Relaxed structures: amorphous Fe72Co18Hf10

A learned potential made each cell by melting and quenching, and DFT then relaxed it at 0 K.

A cell of the glass, with its volume free (18 Co, 72 Fe and 10 Hf atoms), relaxed in r2SCAN:
100
Lattice="10.8278 0 0 0 10.8278 0 0 0 10.8278" pbc="T T T"
Fe 3.055 9.846 0.041
Fe 7.056 1.875 0.263
Fe 9.679 0.764 0.362
Fe 9.305 4.85 0.401
Fe 7.458 10.276 0.417
Fe 1.41 1.035 0.639
Fe 1.048 5.48 0.609
Fe 5.29 9.098 0.737
Fe 0.09 3.103 0.945
Co 3.693 1.228 0.986
Fe 7.555 7.905 1.099
Fe 0.632 9.719 1.114
Fe 4.988 3.297 1.291
Fe 10.253 7.349 1.359
Fe 5.742 0.593 1.798
Hf 3.37 5.386 1.75
Co 8.768 3.026 1.894
Hf 6.951 5.337 1.859
Fe 2.614 8.267 2.038
Co 9.203 9.505 2.004
Co 2.034 2.823 2.311
Fe 8.034 0.72 2.433
Fe 5.103 7.392 2.367
Fe 10.4 5.22 2.532
Fe 2.326 0.037 2.829
Hf 10.644 0.988 2.857
Fe 6.623 2.756 2.929
Fe 6.927 9.255 2.913
Co 4.392 9.939 2.944
Co 0.326 9.007 3.281
Fe 1.182 6.804 3.508
Fe 8.951 7.332 3.509
Hf 4.226 2.009 3.626
Fe 4.887 4.722 3.654
Fe 8.5 4.714 3.901
Fe 10.656 3.373 3.97
Fe 2.219 4.493 4.147
Fe 6.613 6.716 4.2
Co 3.695 6.774 4.192
Fe 6.428 0.225 4.38
Fe 8.402 2.165 4.37
Fe 2.459 8.746 4.528
Fe 9.088 10.345 4.53
Fe 1.808 1.975 4.618
Fe 5.211 8.778 4.752
Co 10.639 5.524 4.952
Fe 0.934 10.555 4.992
Fe 7.603 8.666 5.312
Fe 3.552 0.042 5.527
Hf 6.514 4.082 5.516
Fe 10.427 1.582 5.607
Hf 10.432 8.113 5.666
Co 5.734 1.806 5.878
Fe 3.459 3.322 5.92
Fe 8.323 6.171 5.922
Fe 4.983 6.138 6.024
Fe 9.203 3.799 6.15
Fe 8.164 0.871 6.402
Fe 0.956 3.619 6.361
Hf 2.206 6.254 6.397
Fe 3.97 8.394 6.673
Fe 1.732 9.371 6.831
Fe 1.709 1.232 7.134
Co 6.372 7.739 7.091
Hf 5.957 10.343 7.165
Fe 10.525 5.599 7.322
Fe 8.526 9.377 7.39
Fe 10.49 10.642 7.366
Fe 4.225 1.71 7.623
Co 4.709 4.174 7.73
Fe 9.742 2.253 7.807
Co 8.736 7.186 7.972
Hf 6.887 2.507 8.218
Fe 6.553 5.688 8.239
Fe 0.319 7.907 8.165
Fe 3.441 10.363 8.172
Co 2.404 3.504 8.31
Co 4.306 6.519 8.332
Co 8.704 4.68 8.562
Fe 2.578 8.15 8.681
Fe 8.288 0.391 9.034
Fe 4.837 8.631 9.129
Fe 1.947 5.752 9.174
Fe 1.151 10.177 9.308
Fe 0.18 3.99 9.352
Fe 7.076 8.727 9.395
Co 2.821 1.27 9.533
Co 0.391 1.645 9.451
Fe 10.358 6.322 9.706
Fe 5.386 0.208 9.83
Fe 4.722 2.625 9.848
Co 4.146 4.892 10.026
Hf 9.571 8.982 10.039
Fe 8.959 2.78 10.065
Fe 8.02 6.487 10.139
Fe 6.693 4.201 10.308
Fe 1.229 7.841 10.604
Fe 2.355 3.338 10.724
Fe 5.73 6.656 10.677
Fe 3.511 7.266 10.752

A cell of the glass, with its volume free (18 Co, 72 Fe and 10 Hf atoms), relaxed in r2SCAN:
100
Lattice="10.8398 0 0 0 10.8398 0 0 0 10.8398" pbc="T T T"
Fe 8.956 2.224 0.151
Fe 5.486 4.285 0.157
Fe 0.324 8.447 0.333
Fe 2.52 6.713 0.445
Fe 1.511 10.717 0.39
Hf 1.186 2.426 0.537
Fe 9.312 6.191 0.56
Co 3.251 4.426 0.848
Fe 7.512 9.348 0.839
Fe 9.993 10.767 0.777
Fe 4.136 2.221 1.125
Fe 0.791 4.864 1.114
Fe 9.318 4.092 1.526
Co 5.255 8.978 1.452
Fe 7.691 0.622 1.556
Fe 4.72 6.466 1.61
Fe 2.887 8.846 1.68
Fe 6.99 5.295 1.84
Co 9.265 8.138 1.778
Co 5.404 0.386 1.85
Fe 6.943 2.893 1.896
Fe 0.505 6.834 2.26
Co 2.959 0.389 2.372
Co 0.69 9.38 2.407
Fe 9.455 1.863 2.456
Fe 4.784 4.126 2.632
Fe 0.755 0.902 2.743
Fe 6.938 7.688 2.662
Fe 2.511 2.919 2.92
Fe 2.55 5.313 3.108
Fe 0.219 3.729 3.316
Hf 9.112 10.014 3.413
Fe 4.819 1.862 3.516
Hf 8.966 6.045 3.563
Co 4.613 7.985 3.644
Co 6.515 9.9 3.588
Co 8.441 3.495 3.819
Fe 2.291 7.597 3.801
Fe 7.35 1.343 3.919
Fe 5.603 5.911 4.048
Fe 4.323 10.333 4.216
Fe 10.513 8.022 4.253
Co 6.248 3.539 4.54
Co 0.613 5.797 4.675
Hf 1.524 9.938 4.721
Fe 2.69 1.516 4.817
Hf 10.238 1.582 4.974
Fe 3.994 3.756 5.114
Fe 9.85 4.332 5.506
Hf 7.002 7.912 5.491
Fe 2.836 5.899 5.564
Fe 1.518 3.572 5.729
Fe 7.433 5.136 5.715
Fe 7.828 10.63 5.723
Fe 5.506 1.387 5.844
Fe 3.771 8.321 5.942
Fe 1.126 7.563 6.094
Fe 7.966 2.477 6.186
Fe 10.021 9.364 6.246
Fe 9.394 6.746 6.42
Fe 5.033 5.966 6.546
Fe 3.397 10.807 6.5
Fe 5.68 9.914 6.774
Fe 1.043 0.962 6.971
Fe 3.386 2.244 7.076
Fe 10.338 2.873 7.318
Fe 9.393 0.556 7.43
Fe 1.657 9.458 7.422
Fe 3.213 4.509 7.544
Fe 0.55 5.286 7.494
Co 8.704 4.502 7.642
Hf 5.893 3.584 7.723
Co 7.008 0.739 7.836
Fe 7.061 6.172 7.895
Fe 8.047 8.92 7.909
Fe 5.486 7.87 8.07
Hf 2.748 7.008 8.207
Fe 10.832 7.857 8.218
Co 4.765 0.869 8.378
Co 3.891 9.508 8.407
Fe 1.514 2.964 8.457
Fe 8.363 2.459 8.713
Fe 2.34 0.632 8.97
Fe 9.15 6.337 8.967
Fe 10.785 10.055 9.073
Co 4.71 5.602 9.256
Fe 10.627 1.491 9.374
Fe 3.742 2.861 9.573
Fe 6.108 9.789 9.593
Fe 8.424 0.094 9.734
Fe 10.281 4.074 9.739
Fe 2.095 4.784 9.745
Fe 2.155 8.944 9.848
Co 0.483 6.45 10.033
Fe 9.08 8.528 10.052
Fe 7.768 4.404 10.199
Hf 6.257 1.726 10.343
Co 4.308 8.059 10.354
Hf 6.773 7.052 10.519
Fe 3.946 10.735 10.722

A cell of the glass, with its volume free (18 Co, 72 Fe and 10 Hf atoms), relaxed in r2SCAN:
100
Lattice="10.8304 0 0 0 10.8304 0 0 0 10.8304" pbc="T T T"
Fe 6.22 7.864 0.007
Fe 8.999 0.192 0.121
Fe 5.237 2.611 0.388
Fe 2.54 2.501 0.626
Fe 0.819 0.645 0.85
Fe 6.107 10.64 0.77
Fe 8.203 8.934 0.866
Fe 7.747 6.223 1.127
Hf 1.745 8.874 1.095
Fe 3.494 4.691 1.209
Co 7.662 1.945 1.295
Fe 10.073 7.292 1.267
Co 1.144 6.052 1.45
Fe 4.41 8.793 1.475
Co 0.461 3.743 1.661
Fe 3.484 0.376 1.8
Fe 5.31 6.401 1.765
Fe 8.9 4.057 1.91
Fe 6.222 4.013 2.032
Fe 9.835 1.588 2.117
Fe 10.123 9.767 2.139
Fe 6.585 8.345 2.433
Fe 3 6.9 2.521
Fe 3.869 2.754 2.625
Co 5.854 1.439 2.661
Fe 7.872 10.645 2.787
Fe 1.531 2.045 2.939
Fe 8.758 7.939 3.201
Co 1.169 10.613 3.17
Fe 9.916 5.661 3.276
Fe 5.314 10.169 3.419
Fe 4.337 5.06 3.472
Fe 3.008 9.133 3.512
Fe 7.97 2.669 3.701
Hf 1.708 4.78 3.757
Hf 0.61 7.792 3.819
Co 10.382 3.067 3.937
Hf 7.084 5.749 3.982
Fe 4.891 7.579 3.954
Fe 9.9 0.597 4.238
Co 3.317 0.657 4.286
Fe 5.541 3.074 4.329
Fe 6.935 0.75 4.926
Fe 7.034 8.879 4.872
Fe 3.207 2.932 4.989
Fe 9.562 9.271 5.078
Fe 1.138 1.418 5.341
Co 1.504 9.796 5.3
Fe 9.128 4.528 5.389
Fe 9.167 6.955 5.49
Fe 2.893 7.069 5.456
Fe 4.194 9.459 5.55
Fe 4.927 5.266 5.674
Fe 9.137 1.971 6.023
Fe 0.509 5.931 5.955
Fe 4.802 1.125 6.092
Fe 7.016 3.392 6.063
Fe 0.456 3.607 6.075
Fe 5.578 7.518 6.265
Co 2.708 4.809 6.485
Fe 8.026 10.392 6.671
Fe 10.593 10.791 6.694
Fe 7.243 5.706 6.821
Co 4.767 3.3 6.964
Fe 2.551 2.576 7.241
Hf 0.52 8.249 7.152
Co 7.952 7.965 7.309
Fe 5.651 9.843 7.348
Hf 2.571 10.716 7.43
Co 6.88 1.48 7.47
Co 0.222 1.967 7.733
Fe 3.61 8.13 7.7
Fe 9.793 6.171 7.918
Fe 4.742 5.755 8.04
Hf 8.789 3.699 8.077
Fe 2.079 6.253 8.131
Fe 0.727 4.305 8.393
Fe 9.389 9.484 8.426
Fe 9.032 0.976 8.45
Co 5.981 7.673 8.595
Fe 6.109 3.657 8.773
Hf 4.733 1.263 9.016
Fe 0.409 0.053 9.24
Fe 7.388 5.818 9.236
Fe 3.517 3.991 9.312
Co 2.005 8.798 9.298
Fe 7.129 9.944 9.3
Co 1.881 2.077 9.36
Fe 4.543 9.405 9.723
Fe 8.779 7.569 9.792
Fe 7.259 1.663 9.87
Fe 0.577 6.951 9.93
Fe 2.728 0.075 10.332
Hf 10.228 2.557 10.445
Hf 3.52 6.824 10.375
Co 1.539 4.632 10.484
Fe 9.783 5.245 10.549
Co 10.476 9.105 10.517
Fe 5.531 5.145 10.6
Fe 7.634 3.893 10.705

A cell of the glass, with its volume free (18 Co, 72 Fe and 10 Hf atoms), relaxed in r2SCAN:
100
Lattice="10.8457 0 0 0 10.8457 0 0 0 10.8457" pbc="T T T"
Fe 10.722 4.954 0.039
Fe 4.985 6.719 0.224
Fe 4.184 2.53 0.365
Fe 0.794 7.119 0.515
Hf 2.959 8.706 0.504
Fe 10.118 8.922 0.545
Fe 2.296 0.59 0.558
Hf 2.714 5.29 0.631
Fe 6.971 3.204 0.772
Hf 10.42 0.761 1
Fe 6.199 0.843 1.071
Fe 9.242 6.731 1.23
Fe 8.163 10.101 1.246
Fe 6.94 6.034 1.596
Hf 5.787 8.953 1.648
Fe 0.145 3.215 1.828
Co 8.997 4.385 1.842
Fe 4.928 4.538 1.893
Co 1.076 9.543 1.964
Fe 4.105 0.325 2.191
Co 8.246 1.781 2.418
Fe 0.425 5.572 2.37
Fe 4.431 6.838 2.618
Co 5.461 2.316 2.666
Hf 2.673 2.71 2.655
Fe 2.076 7.403 2.687
Fe 10.509 7.874 2.891
Fe 7.032 4.121 3.1
Fe 8.05 8.291 3.222
Co 2.693 5.277 3.318
Fe 9.725 10.203 3.337
Fe 1.913 0.212 3.445
Fe 6.852 10.753 3.456
Co 0.033 1.711 3.641
Fe 3.725 9.126 3.557
Fe 8.962 5.914 3.684
Co 6.346 6.379 3.872
Fe 9.075 3.293 4.176
Fe 0.484 4.045 4.226
Co 4.305 1.232 4.487
Fe 6.793 2.174 4.571
Fe 1.371 8.822 4.565
Hf 4.841 4.184 4.742
Fe 0.786 6.465 4.716
Fe 5.839 8.534 4.743
Fe 8.815 1.035 4.976
Fe 3.48 6.994 4.972
Fe 0.295 0.059 5.31
Fe 2.051 1.893 5.292
Co 2.501 4.147 5.315
Co 10.037 8.221 5.289
Fe 7.304 4.645 5.471
Fe 8.126 9.654 5.483
Fe 7.954 7.216 5.64
Fe 5.907 10.771 5.786
Fe 9.627 4.998 5.883
Hf 3.063 10.31 6.055
Fe 10.746 2.572 6.218
Co 5.724 6.42 6.217
Fe 1.023 5.078 6.671
Co 6.169 2.108 6.783
Fe 8.438 2.839 6.75
Fe 3.889 2.358 6.924
Fe 2.005 7.524 6.953
Fe 9.622 0.094 7.113
Fe 4.353 8.168 7.124
Fe 3.501 5.45 7.154
Fe 0.566 9.396 7.206
Fe 10.479 6.814 7.287
Co 1.307 0.881 7.502
Fe 6.673 8.68 7.476
Fe 5.679 4.202 7.6
Co 1.812 3.223 7.685
Fe 9.005 8.542 7.741
Hf 7.922 5.791 7.874
Fe 7.509 0.601 7.97
Fe 5.047 10.67 8.06
Fe 10.124 4.208 8.415
Fe 5.427 6.454 8.617
Fe 2.838 9.568 8.703
Fe 9.895 1.712 8.812
Fe 3.164 1.288 8.98
Fe 7.687 3.215 8.996
Fe 1.328 5.547 8.996
Co 3.66 3.983 9.098
Fe 3.166 7.028 9.189
Fe 0.841 8.162 9.216
Fe 5.627 1.97 9.345
Fe 9.15 10.155 9.531
Fe 0.751 10.669 9.543
Co 9.863 6.732 9.595
Fe 5.019 8.63 9.554
Co 6.67 10.282 9.943
Hf 1.308 2.783 10.145
Fe 5.714 4.598 10.16
Hf 7.53 7.813 10.213
Fe 8.035 1.248 10.453
Fe 8.23 5.117 10.464
Fe 4.437 10.791 10.553
Co 9.423 3.029 10.772
